Relaxed structures: amorphous SiO2/HfO2 with an oxide layer of 75% Ge and 25% Sn

Each slab has the added oxide between SiO2 below and HfO2 above. Learned potentials melted, quenched and relaxed it. DFT then relaxed only its middle, for up to 12 steps.

A slab (Ge6Hf24O112Si24Sn2), relaxed in r2SCAN:
168
Lattice="10.5 0 0 0 10.5 0 0 0 29" pbc="T T F"
O 0.84 8.941 5.086
O 9.098 7.178 5.328
O 3.725 9.862 5.349
O 5.346 7.885 5.405
O 6.382 10.398 5.54
O 8.989 4.465 5.59
O 1.665 0.791 5.652
O 8.192 1.866 5.745
O 2.261 3.598 5.817
O 4.191 5.452 5.781
O 6.791 5.821 5.806
Si 2.143 9.735 5.79
Si 9.937 8.491 5.865
Si 5.168 9.394 5.973
O 8.937 9.77 5.954
Si 8.383 5.905 6.075
Si 5.375 6.476 6.203
Si 7.77 0.373 6.253
Si 1.586 2.216 6.415
Si 9.028 3.075 6.442
O 0.037 2.566 6.621
Si 2.922 4.879 6.609
O 1.899 6.135 6.848
O 2.336 8.826 7.151
O 10.449 7.977 7.319
Si 1.474 7.513 7.628
O 5.347 9.317 7.601
O 8.534 5.994 7.7
O 7.542 0.557 7.849
O 2.355 1.893 7.801
O 5.153 6.781 7.8
O 8.458 3.424 7.94
O 3.437 4.273 8.04
Si 5.214 8.133 8.716
Si 8.52 4.809 8.81
Si 2.932 2.97 8.855
O 1.685 7.544 9.236
O 6.743 7.963 9.299
Si 7.564 0.999 9.363
O 9.171 1.244 9.649
O 4.028 2.156 9.713
O 6.589 2.22 9.686
O 9.842 5.134 9.726
O 1.774 3.389 9.914
O 7.339 4.844 9.894
O 4.236 8.163 9.966
O 9.021 9.229 10.01
O 6.865 10.354 10.313
Si 7.497 8.865 10.373
O 0.819 9.972 10.468
Si 9.786 0.049 10.581
Si 1.187 8.375 10.558
Si 5.297 2.28 10.683
O 10.427 7.5 11.026
Si 10.2 5.92 11.108
O 5.399 3.788 11.252
Si 6.924 4.319 11.377
Sn 4.028 6.751 11.439
Si 1.413 3.668 11.469
O 1.08 5.264 11.629
O 7.472 8.113 11.788
O 2.278 8.165 11.763
O 0.058 2.911 11.918
O 9.353 0.647 12.039
O 5.471 1.36 11.985
O 7.952 3.183 11.991
O 6.536 5.67 12.232
O 9.002 5.849 12.19
O 2.67 3.388 12.412
Si 9.213 2.232 12.514
O 3.394 0.123 12.56
Si 7.696 6.747 12.606
O 4.431 7.823 13.077
Ge 3.139 9.019 13.161
Si 4.686 0.82 13.304
O 9.091 2.143 14.127
O 7.616 7.073 14.136
O 5.422 10.152 14.153
O 4.314 2.019 14.33
Sn 2.824 3.259 14.376
O 2.343 9.297 14.634
O 1.256 2.177 14.659
O 3.362 5.043 14.951
O 10.178 8.255 14.96
Ge 8.658 7.623 15.437
Ge 10.239 1.983 15.465
O 6.213 3.689 16.009
O 7.733 8.958 16.026
Hf 5.866 9.474 16.049
Hf 1.146 8.899 16.141
O 8.728 6.111 16.297
O 1.835 7.097 16.314
O 10.457 0.499 16.398
O 4.757 7.89 16.437
Ge 2.586 5.565 16.453
O 9.589 3.209 16.57
O 5.522 0.788 16.686
O 1.589 4.173 16.749
Hf 7.85 4.446 16.898
Ge 5.634 2.443 17.108
O 3.603 5.732 17.899
O 10.314 8.625 17.852
O 7.154 2.574 18.045
O 2.005 9.738 17.959
O 4.218 2.752 18.076
O 6.579 5.699 18.083
Hf 5.172 7.178 18.215
O 6.201 8.966 18.234
Hf 0.319 3.791 18.33
O 1.551 2.061 18.369
Hf 0.19 0.442 18.525
O 0.823 5.863 18.602
O 8.939 4.666 18.685
Ge 10.492 7.365 19.022
O 9.745 2.223 19.225
O 8.809 10.467 19.174
O 3.737 7.591 19.637
Hf 3.044 2.389 19.716
O 8.9 7.352 19.739
Hf 7.844 1.987 19.809
Hf 7.61 5.634 19.843
Hf 2.633 5.75 19.79
Hf 7.454 9.169 19.753
Hf 2.753 9.437 19.814
O 3.799 0.55 19.949
O 3.89 4.221 20.113
O 1.388 3.958 20.175
O 1.111 0.146 20.301
O 6.604 0.435 20.329
O 6.412 7.312 20.254
O 1.239 7.626 20.281
O 6.878 3.827 20.359
O 2.482 2.17 21.946
O 7.731 2.181 21.937
O 2.484 5.676 21.944
O 7.734 5.667 21.937
O 2.481 9.172 21.945
O 7.729 9.169 21.937
O 5.205 2.174 22.132
O 10.457 2.174 22.132
O 5.208 5.673 22.13
O 10.46 5.675 22.137
O 5.203 9.174 22.133
O 10.454 9.174 22.131
Hf 1.074 0.423 22.428
Hf 6.32 0.424 22.42
Hf 1.077 3.923 22.428
Hf 6.328 3.923 22.423
Hf 1.076 7.425 22.43
Hf 6.323 7.424 22.419
Hf 3.742 2.172 23.528
Hf 8.989 2.173 23.521
Hf 3.744 5.672 23.526
Hf 8.989 5.671 23.523
Hf 3.739 9.172 23.528
Hf 8.987 9.172 23.52
O 2.448 0.422 23.899
O 7.697 0.425 23.886
O 10.137 0.423 23.95
O 2.453 3.925 23.898
O 7.7 3.925 23.898
O 2.451 7.425 23.901
O 4.893 7.422 23.949
O 7.699 7.42 23.889
O 4.891 0.423 23.952
O 4.895 3.922 23.95
O 10.142 3.921 23.951
O 10.139 7.425 23.953

A slab (Ge6Hf24O112Si24Sn2), relaxed in r2SCAN:
168
Lattice="10.5 0 0 0 10.5 0 0 0 29" pbc="T T F"
O 9.739 0.756 5.057
O 1.187 9.284 5.187
O 9.006 8.667 5.385
O 8.738 3.546 5.484
O 8.251 6.157 5.468
Si 10.173 9.781 5.643
O 2.245 6.961 5.844
O 3.973 8.956 5.786
O 6.047 0.08 5.902
Si 9.345 2.083 5.968
O 5.645 2.652 5.994
O 3.972 4.904 5.993
O 6.487 8.022 6.055
Si 2.411 8.58 6.059
Si 8.047 7.609 6.182
Si 8.325 4.835 6.405
O 3.032 2.526 6.511
Si 5.438 9.182 6.461
O 0.265 2.458 6.634
Si 4.377 3.445 6.625
Si 6.451 1.424 6.706
O 8.058 1.578 6.828
Si 2.793 5.747 6.772
O 1.712 4.614 7.244
Si 1.647 2.975 7.266
O 6.914 4.845 7.252
O 10.213 9.863 7.264
O 9.506 5.06 7.518
O 2.159 9.079 7.594
O 8.411 7.379 7.791
O 3.34 6.514 8.085
O 5.422 9.258 8.104
O 5.941 1.275 8.239
O 4.755 3.789 8.185
O 0.404 7.352 8.188
Si 0.667 8.96 8.208
Si 9.608 6.411 8.416
Si 6.05 4.673 8.633
O 1.731 2.239 8.695
Si 5.732 10.428 9.215
O 5.371 5.92 9.445
O 9.16 3.155 9.534
Si 3.729 5.992 9.545
O 0.476 9.586 9.608
O 2.973 4.594 9.746
O 6.694 3.793 9.837
O 9.648 5.876 9.935
Si 2.112 3.265 9.991
O 4.455 0.047 10.228
O 7.059 10.077 10.177
Si 9.826 4.347 10.474
Si 7.912 3.108 10.611
O 3.131 6.999 10.642
O 0.819 3.89 10.761
O 2.968 2.441 11.037
Si 0.582 9.768 11.168
Si 7.966 0.131 11.449
O 1.899 0.183 11.393
O 7.643 1.724 11.35
O 9.588 10.326 11.494
Si 3.533 10.44 11.574
O 8.696 4.144 11.651
O 1.015 8.331 11.812
Si 2.546 7.739 11.941
O 3.588 8.949 12.211
Si 3.158 2.378 12.64
O 4.029 0.999 12.71
O 7.526 10.101 12.936
O 3.878 3.759 13.043
O 2.449 6.689 13.159
O 1.777 2.232 13.428
O 5.333 5.814 13.973
O 9.429 1.345 14.081
Ge 8.118 0.246 14.477
Ge 4.177 4.589 14.532
Sn 0.599 1.915 14.897
O 7.483 4.351 14.89
Ge 2.114 6.827 14.854
O 7.84 7.265 14.941
O 6.695 1.042 15.108
O 0.122 3.845 15.104
Ge 6.667 6.014 15.087
O 2.746 5.251 15.381
O 0.533 7.307 15.367
O 3.334 7.977 15.464
O 4.771 3.352 15.606
O 8.829 9.729 15.749
Ge 9.07 4.152 15.757
Sn 6.557 2.709 16.09
O 1.607 0.875 16.176
Hf 9.262 7.804 16.265
O 5.801 5.948 16.587
O 8.517 2.774 16.682
O 8.938 5.646 16.669
Si 3.752 8.131 16.991
O 5.072 8.979 17.43
O 3.564 6.68 17.86
O 8.02 8.29 17.931
O 2.636 8.879 17.923
Hf 1.634 0.209 18.04
O 6.258 3.371 17.963
O 10.497 9.232 17.999
O 6.789 0.621 18.114
O 10.31 1.186 18.13
O 3.713 0.883 18.212
O 0.218 6.602 18.194
O 0.188 4.017 18.276
O 3.477 4.057 18.271
Hf 5.245 5.26 18.371
Hf 8.748 10.398 18.381
Hf 1.833 5.241 18.594
Ge 5.201 10.486 18.599
Hf 9.1 5.37 18.713
O 7.168 5.805 18.834
O 1.766 1.591 19.619
Hf 6.895 2.52 19.725
Hf 10.426 2.54 19.666
Hf 3.568 2.586 19.695
Hf 7.167 7.645 19.696
Hf 0.168 8.033 19.678
Hf 3.477 7.971 19.739
O 8.614 1.442 19.82
O 5.183 6.817 19.79
O 5.267 1.419 20.009
O 1.923 6.728 19.987
O 5.278 9.331 20.001
O 8.764 3.929 20.107
O 9.022 6.794 20.132
O 8.807 9.325 20.119
O 5.303 4.008 20.18
O 1.819 4.05 20.208
O 1.776 9.339 20.174
O 0.027 2.894 21.806
O 3.552 2.895 21.809
O 7.04 2.893 21.812
O 0.042 8.145 21.804
O 3.562 8.147 21.802
O 7.052 8.144 21.807
O 0.043 0.173 21.997
O 3.547 0.174 21.995
O 7.046 0.174 22.004
O 0.044 5.42 22.004
O 3.55 5.422 22.005
O 7.046 5.423 22.01
Hf 1.795 4.314 22.289
Hf 5.298 4.309 22.298
Hf 8.792 4.308 22.295
Hf 1.796 9.564 22.282
Hf 5.298 9.559 22.285
Hf 8.794 9.559 22.288
Hf 0.039 1.646 23.389
Hf 3.544 1.645 23.39
Hf 7.042 1.646 23.397
Hf 0.048 6.898 23.39
Hf 3.553 6.9 23.389
Hf 7.05 6.9 23.396
O 1.793 0.505 23.807
O 5.289 0.499 23.813
O 8.795 0.5 23.815
O 1.786 2.944 23.756
O 5.292 2.942 23.774
O 8.786 2.943 23.773
O 1.799 5.758 23.813
O 5.297 5.754 23.821
O 8.801 5.752 23.819
O 1.803 8.198 23.753
O 5.303 8.196 23.765
O 8.799 8.195 23.767

A slab (Ge6Hf24O112Si24Sn2), relaxed in r2SCAN:
168
Lattice="10.5 0 0 0 10.5 0 0 0 29" pbc="T T F"
O 8.508 2.124 5.244
O 0.157 7.94 5.211
O 2.84 7.321 5.294
O 8 7.351 5.255
O 0.565 1.267 5.398
O 2.162 9.77 5.408
O 5.884 2.443 5.483
O 5.411 6.386 5.459
O 3.276 1.653 5.615
O 7.429 4.682 5.612
O 9.048 9.944 5.609
Si 1.643 8.293 5.791
Si 9.534 1 5.877
Si 7.337 3.072 5.917
Si 6.974 6.236 5.93
Si 9.2 8.319 5.861
Si 1.981 0.748 6.024
Si 3.934 6.487 6.153
Si 4.66 1.943 6.433
O 3.195 5.057 6.378
O 4.979 0.571 7.249
O 1.437 8.235 7.388
O 9.583 1.3 7.48
O 7.467 2.858 7.525
O 4.41 3.12 7.522
O 7.012 6.582 7.532
O 9.196 7.953 7.463
O 4.149 7.168 7.595
O 1.915 0.639 7.669
Si 3.121 4.091 7.666
O 1.792 3.168 7.798
O 7.395 0.229 8.095
Si 8.22 1.629 8.283
Si 5.835 0.018 8.502
Si 8.152 7.243 8.492
Si 1.863 1.843 8.761
O 5.428 9.018 8.892
O 3.148 4.962 9.014
Si 4.345 7.827 9.042
Si 1.469 8.293 8.961
O 8.82 6.031 9.31
O 0.987 6.854 9.531
O 2.977 8.559 9.493
O 0.518 9.399 9.649
O 5.695 1.119 9.694
O 3.189 1.956 9.712
O 8.536 1.467 9.835
O 7.713 8.225 9.756
O 0.698 1.805 9.879
O 4.685 6.656 10.144
O 8.847 3.779 10.426
Si 3.678 5.392 10.476
Si 8.864 5.325 10.754
Si 8.602 2.381 11.146
O 4.228 4.013 11.146
Si 1.025 6.578 11.13
Si 3.556 2.52 11.206
Si 7.729 8.982 11.197
Si 6.029 1.081 11.277
Si 0.263 9.417 11.257
O 2.446 5.877 11.432
Si 0.836 1.691 11.51
O 10.236 5.697 11.534
O 9.177 9.652 11.452
O 6.561 10.061 11.468
O 7.546 5.492 11.673
O 7.162 2.118 11.843
O 1.083 0.137 11.917
O 4.612 1.521 11.942
O 0.829 8.02 11.873
O 2.123 2.549 12.002
O 9.883 2.105 12.1
O 7.574 8.031 12.524
Ge 6.988 6.38 13.041
O 5.292 6.434 13.166
O 2.798 7.671 14.056
O 10.136 9.113 14.216
O 8.065 6.504 14.437
Hf 8.28 8.615 14.606
O 6.836 9.931 14.78
Hf 4.16 6.345 14.884
Sn 1.283 8.384 14.93
O 10.371 4.722 15.176
O 5.607 4.897 15.311
O 2.737 5.131 15.515
O 1.711 2.078 15.785
O 4.115 0.53 15.967
O 4.808 7.825 16.03
Sn 5.491 9.64 16.139
Hf 1.351 4.005 16.294
Hf 9.379 5.951 16.326
O 0.557 7.236 16.365
Ge 2.439 0.697 16.502
O 8.305 8.081 16.451
O 1.652 9.63 16.481
Ge 6.461 4.414 16.693
O 7.43 2.971 16.839
O 7.611 5.597 17.287
O 10.392 4.661 17.712
O 6.356 9.611 17.928
O 2.596 3.947 18.093
O 5.372 4.293 18.11
O 2.647 1.079 18.209
O 2.796 7.121 18.216
O 9.286 1.758 18.295
O 9.539 6.862 18.3
Hf 0.797 7.978 18.34
O 5.916 1.729 18.51
Hf 7.809 7.953 18.516
Ge 7.67 2.393 18.554
O 5.845 7.089 18.561
O 9.691 9.299 18.622
Hf 4.089 2.627 18.671
Ge 4.231 7.565 19.095
Hf 9.669 5.212 19.585
Hf 9.584 0.423 19.74
O 7.75 3.824 19.737
Hf 2.377 5.162 19.728
Hf 6.123 5.352 19.744
O 1.671 9.221 19.672
Hf 5.999 0.037 19.765
O 0.841 6.524 19.84
Ge 2.375 0.312 19.999
O 7.84 6.357 19.979
O 4.041 1.028 20.123
O 7.678 1.182 20.093
O 4.438 8.995 20.071
O 0.753 4.01 20.241
O 4.198 6.206 20.224
O 7.548 9.096 20.175
O 0.863 1.153 20.269
O 4.15 3.734 20.25
O 2.512 4.952 21.833
O 6.009 4.958 21.831
O 9.511 4.952 21.828
O 2.513 10.2 21.832
O 6.01 10.207 21.829
O 9.507 10.203 21.83
O 2.51 2.423 22.025
O 6.01 2.43 22.023
O 9.511 2.426 22.025
O 2.51 7.672 22.026
O 6.01 7.68 22.03
O 9.51 7.675 22.02
Hf 0.761 3.539 22.315
Hf 4.259 3.543 22.314
Hf 7.761 3.544 22.312
Hf 0.761 8.789 22.312
Hf 4.259 8.792 22.317
Hf 7.761 8.794 22.313
Hf 2.51 0.953 23.417
Hf 6.01 0.957 23.413
Hf 9.509 0.954 23.415
Hf 2.509 6.203 23.418
Hf 6.009 6.207 23.418
Hf 9.509 6.205 23.412
O 0.76 2.101 23.844
O 4.259 2.103 23.841
O 7.759 2.104 23.838
O 0.76 4.91 23.786
O 4.261 4.911 23.789
O 7.76 4.912 23.786
O 0.757 7.352 23.841
O 4.258 7.352 23.845
O 7.763 7.354 23.84
O 0.758 10.159 23.783
O 4.261 10.161 23.79
O 7.76 10.162 23.788

A slab (Ge6Hf24O112Si24Sn2), relaxed in r2SCAN:
168
Lattice="10.5 0 0 0 10.5 0 0 0 30" pbc="T T F"
O 2.934 7.616 5.451
O 2.021 5.082 5.604
O 2.283 10.496 5.819
O 10.009 3.853 5.97
O 4.697 5.555 6.009
Si 3.159 6.142 6.135
O 1.854 2.555 6.224
O 7.084 4.106 6.225
Si 2.674 8.983 6.332
Si 1.091 3.98 6.403
O 6.705 0.15 6.583
Si 2.622 1.268 6.803
O 4.266 1.364 6.79
Si 8.585 3.684 6.816
O 9.384 10.019 6.779
Si 6.032 5.204 6.899
O 4.204 9.258 6.91
Si 5.177 0.056 7.189
O 8.49 2.088 7.16
O 6.965 6.523 7.152
O 1.292 8.655 7.164
Si 8.154 0.487 7.31
O 9.471 7.399 7.383
Si 10.236 8.835 7.575
O 2.877 6.383 7.722
O 1.141 4.42 7.969
O 8.774 4.814 7.996
Si 8.352 6.4 8.015
O 2.164 1.002 8.362
O 5.543 4.683 8.372
Si 2.068 5.465 8.785
O 5.476 10.496 8.752
O 8.065 0.122 8.889
O 10.206 9.215 9.156
O 8.053 6.771 9.543
O 3.179 4.624 9.585
O 6.851 2.13 9.72
Si 4.758 4.937 9.726
O 4.179 1.952 9.782
Si 2.743 1.216 9.851
Si 5.602 1.15 9.898
O 1.241 6.363 9.886
Si 9.08 10.007 10.03
O 4.961 6.492 10.173
O 1.679 2.178 10.556
O 2.993 10.317 10.68
O 9.698 0.601 11.045
O 5.165 4.033 11.015
Si 8.262 7.325 11.037
O 8.322 8.939 10.974
O 5.537 0.309 11.297
O 0.466 4.428 11.345
Si 0.632 6.038 11.389
O 9.66 6.713 11.614
Si 5.299 7.01 11.667
Si 4.202 10.007 11.738
Si 1.338 3.156 11.776
O 6.913 6.989 11.901
O 4.596 8.445 11.886
O 2.759 3.724 12.389
Si 4.31 4.219 12.377
Si 9.982 0.881 12.626
O 1.659 6.493 12.585
O 4.607 5.88 12.696
O 0.411 2.238 12.754
O 3.703 0.176 13.153
O 0.42 10.214 13.279
O 8.584 0.974 13.444
O 5.018 3.591 13.646
O 6.02 1.072 14.16
O 10.357 4.513 14.167
Ge 2.322 6.628 14.219
O 3.239 8.12 14.336
O 7.458 4.799 14.411
Si 4.506 0.663 14.497
Si 7.521 0.58 14.614
Sn 1.476 0.147 14.908
Hf 5.573 5.049 14.867
Ge 8.982 5.396 14.972
O 8.903 7.125 15.037
O 7.512 9.54 15.045
O 3.454 5.518 15.134
O 5.767 7.146 15.137
O 3.446 1.733 15.198
O 0.348 1.737 15.538
Ge 0.306 3.465 15.539
O 1.123 6.662 15.495
O 4.535 9.989 15.595
Ge 4.451 8.244 15.752
O 7.823 1.529 15.923
Sn 7.441 7.936 16.257
O 5.53 3.635 16.369
O 1.753 3.941 16.433
O 9.464 4.296 16.419
Hf 3.572 3.002 16.835
O 3.241 7.804 16.988
Hf 2.063 6.034 17.142
O 7.765 6.075 17.078
Hf 6.779 2.276 17.338
O 5.624 8.412 17.315
O 4.9 1.54 17.701
O 8.609 8.761 17.697
O 3.748 4.828 17.825
Hf 9.081 5.185 18.348
O 0.445 5.94 18.354
O 7.926 3.401 18.477
O 2.731 2.571 18.72
O 7.588 0.849 18.834
Hf 4.137 8.234 18.898
O 2.696 6.767 19.017
Ge 8.509 9.786 19.033
O 10.435 3.289 19.12
O 2.896 9.965 19.249
O 9.993 0.181 19.398
Hf 3.973 1.125 19.427
Ge 4.417 4.972 19.443
O 5.306 6.482 19.358
O 8.188 6.372 19.626
Hf 8.939 2.213 19.832
O 5.472 3.612 19.835
O 5.692 9.141 20.018
Hf 1.441 3.25 20.465
O 0.676 8.37 20.471
Hf 1.56 6.653 20.623
Hf 6.771 7.247 20.583
O 3.12 4.766 20.673
O 8.079 9.075 20.653
Hf 1.142 10.226 20.668
O 2.582 1.461 20.939
O 5.188 1.195 21.034
O 3.545 7.911 20.995
O 8.365 3.905 21.094
O 0.49 4.942 21.15
O 0.063 1.663 21.192
O 7.673 1.552 21.593
Hf 6.457 3.552 21.652
Hf 6.464 10.19 21.691
O 5.696 5.455 21.804
O 8.047 6.692 22.198
O 6.025 8.139 22.428
O 2.498 9.948 22.427
O 2.133 3.303 22.552
O 2.352 6.563 22.567
O 0.008 9.923 22.55
Hf 3.709 1.311 22.689
Hf 9.315 1.169 22.841
O 4.757 3.13 22.841
Hf 9.348 4.991 22.806
O 10.394 6.781 22.804
Hf 3.652 4.924 22.866
Hf 3.94 8.348 22.875
O 10.003 3.087 23.046
O 4.936 10.272 23.113
Hf 9.011 8.291 23.212
O 8.008 10.084 23.209
O 7.439 4.504 23.586
Hf 6.565 6.368 23.665
O 4.57 6.514 23.927
Hf 1.316 10.021 24.14
Hf 1.14 3.136 24.246
Hf 1.254 6.674 24.265
O 2.528 1.353 24.352
O 0.024 1.171 24.534
O 2.609 8.399 24.505
O 2.521 4.779 24.575
O 0.044 4.962 24.587
O 7.841 7.494 24.617
O 0.082 8.431 24.69

A slab (Ge6Hf24O112Si24Sn2), relaxed in r2SCAN:
168
Lattice="10.5 0 0 0 10.5 0 0 0 29" pbc="T T F"
O 0.076 7.246 5.028
O 2.615 6.814 5.204
O 3.907 4.44 5.609
O 7.717 6.801 5.558
O 5.443 2.107 5.695
O 6.523 4.466 5.746
O 1.752 9.341 5.67
O 5.176 6.732 5.847
Si 1.427 7.761 5.78
O 3.986 0.092 5.855
Si 3.738 6.014 6.037
Si 9.23 7.217 5.958
O 6.92 10.473 6.04
O 9.103 8.836 6.143
Si 5.208 3.607 6.172
Si 6.545 5.991 6.314
Si 5.449 0.635 6.374
Si 2.524 10.424 6.602
O 1.488 1.186 6.828
Si 8.323 10.082 6.811
O 9.348 0.839 7.013
O 10.342 3.313 7.042
O 9.539 5.99 7.002
O 1.266 7.563 7.397
Si 0.108 1.765 7.522
O 3.376 6.123 7.622
O 5.057 3.62 7.788
Si 10.142 4.735 7.822
O 5.37 0.556 7.994
O 6.45 5.825 7.964
O 2.964 9.984 8.121
O 7.96 9.428 8.238
O 1.083 5.178 8.433
Si 2.001 6.512 8.393
Si 5.653 4.68 8.852
Si 4.172 0.146 8.999
O 9.078 4.611 9.003
O 0.036 1.593 9.135
O 6.724 3.77 9.706
Si 8.331 9.024 9.741
O 8.137 7.41 9.845
O 3.56 1.337 9.919
O 4.851 5.585 9.916
O 2.067 7.095 9.862
O 4.726 9.434 9.977
Si 8.199 4.152 10.24
O 3.176 3.875 10.518
O 9.785 9.252 10.46
Si 10.332 1.913 10.715
O 7.217 9.754 10.672
O 9.063 2.945 10.867
Si 2.909 2.365 11.003
Si 5.806 9.088 11.14
O 1.321 2.293 11.189
Si 4.047 5.055 11.213
Si 7.737 6.906 11.331
O 7.959 5.296 11.405
Si 1.67 6.707 11.398
O 6.229 7.534 11.547
O 0.437 5.705 11.64
O 9.87 0.856 11.852
O 3.115 6.149 11.937
O 1.236 8.111 12.111
Ge 10.107 8.742 12.149
O 5.089 4.386 12.26
O 8.856 7.446 12.425
O 3.624 2.208 12.457
O 5.299 9.806 12.495
O 6.178 1.889 12.678
Si 4.965 2.961 13.005
O 7.682 0.015 13.443
Si 6.114 0.368 13.383
Sn 8.856 1.577 13.408
Hf 10.058 5.233 13.443
O 9.254 3.46 13.519
O 10.146 9.496 13.702
O 1.385 4.93 14.017
O 5.053 3.223 14.586
O 5.405 0.506 14.838
O 9.992 1.09 15.109
O 9.547 6.138 15.14
Si 10.254 9.874 15.27
O 7.563 2.043 15.417
O 3.869 5.786 15.364
Ge 2.172 5.252 15.521
Ge 5.77 2.032 15.663
O 1.2 9.566 15.889
O 9.033 9.457 16.207
Ge 9.041 1.958 16.424
O 1.38 6.596 16.363
O 2.082 3.806 16.475
O 9.55 3.546 16.73
Ge 10.017 6.287 16.828
Ge 4.531 6.256 16.899
O 5.102 2.319 17.173
O 4.089 7.902 17.297
O 5.962 5.539 17.571
Hf 1.806 8.874 17.67
O 8.518 5.791 17.821
O 10.293 7.77 17.813
O 9.078 1.134 17.948
O 7.097 8.09 18.015
O 3.559 5.362 18.202
Hf 8.75 9.37 18.232
O 6.875 0.055 18.253
O 0.304 5.304 18.3
O 3.452 10.122 18.293
Sn 1.917 4.062 18.43
Hf 5.382 9.198 18.492
O 0.394 9.979 18.524
O 7.227 3.244 18.589
Hf 5.249 3.723 18.686
Hf 9.159 3.844 18.754
O 0.527 2.785 18.972
O 3.328 2.838 19.028
Hf 7.243 6.546 19.323
O 1.944 7.662 19.444
Hf 0.018 1.049 19.815
Hf 3.683 1.033 19.827
Hf 7.253 1.428 19.787
Hf 0.033 6.728 19.814
O 5.314 7.619 19.752
O 8.831 7.795 19.848
Hf 3.615 6.544 19.919
O 5.436 2.263 20.083
O 5.331 5.127 20.223
O 8.798 10.393 20.197
O 8.936 2.448 20.266
O 1.943 5.161 20.267
O 8.938 5.261 20.254
O 5.276 10.256 20.255
O 1.877 0.365 20.38
O 0.128 1.102 21.931
O 3.619 1.102 21.93
O 7.125 1.097 21.928
O 0.131 6.349 21.912
O 3.614 6.35 21.913
O 7.124 6.344 21.91
O 0.126 3.82 22.124
O 3.626 3.821 22.124
O 7.126 3.815 22.114
O 0.129 9.074 22.114
O 3.624 9.074 22.114
O 7.126 9.07 22.107
Hf 1.876 4.937 22.402
Hf 5.377 4.932 22.398
Hf 8.876 4.931 22.398
Hf 1.876 10.193 22.411
Hf 5.376 10.188 22.406
Hf 8.878 10.187 22.407
Hf 7.126 2.348 23.514
Hf 0.126 2.35 23.518
Hf 3.626 2.351 23.517
Hf 0.128 7.597 23.498
Hf 3.624 7.599 23.499
Hf 7.127 7.596 23.493
O 1.875 1.055 23.893
O 5.376 1.052 23.884
O 8.876 1.05 23.886
O 1.876 3.499 23.937
O 5.379 3.497 23.936
O 8.873 3.495 23.935
O 1.875 6.305 23.877
O 5.374 6.303 23.864
O 8.877 6.3 23.866
O 1.876 8.747 23.93
O 5.378 8.743 23.925
O 8.875 8.74 23.923
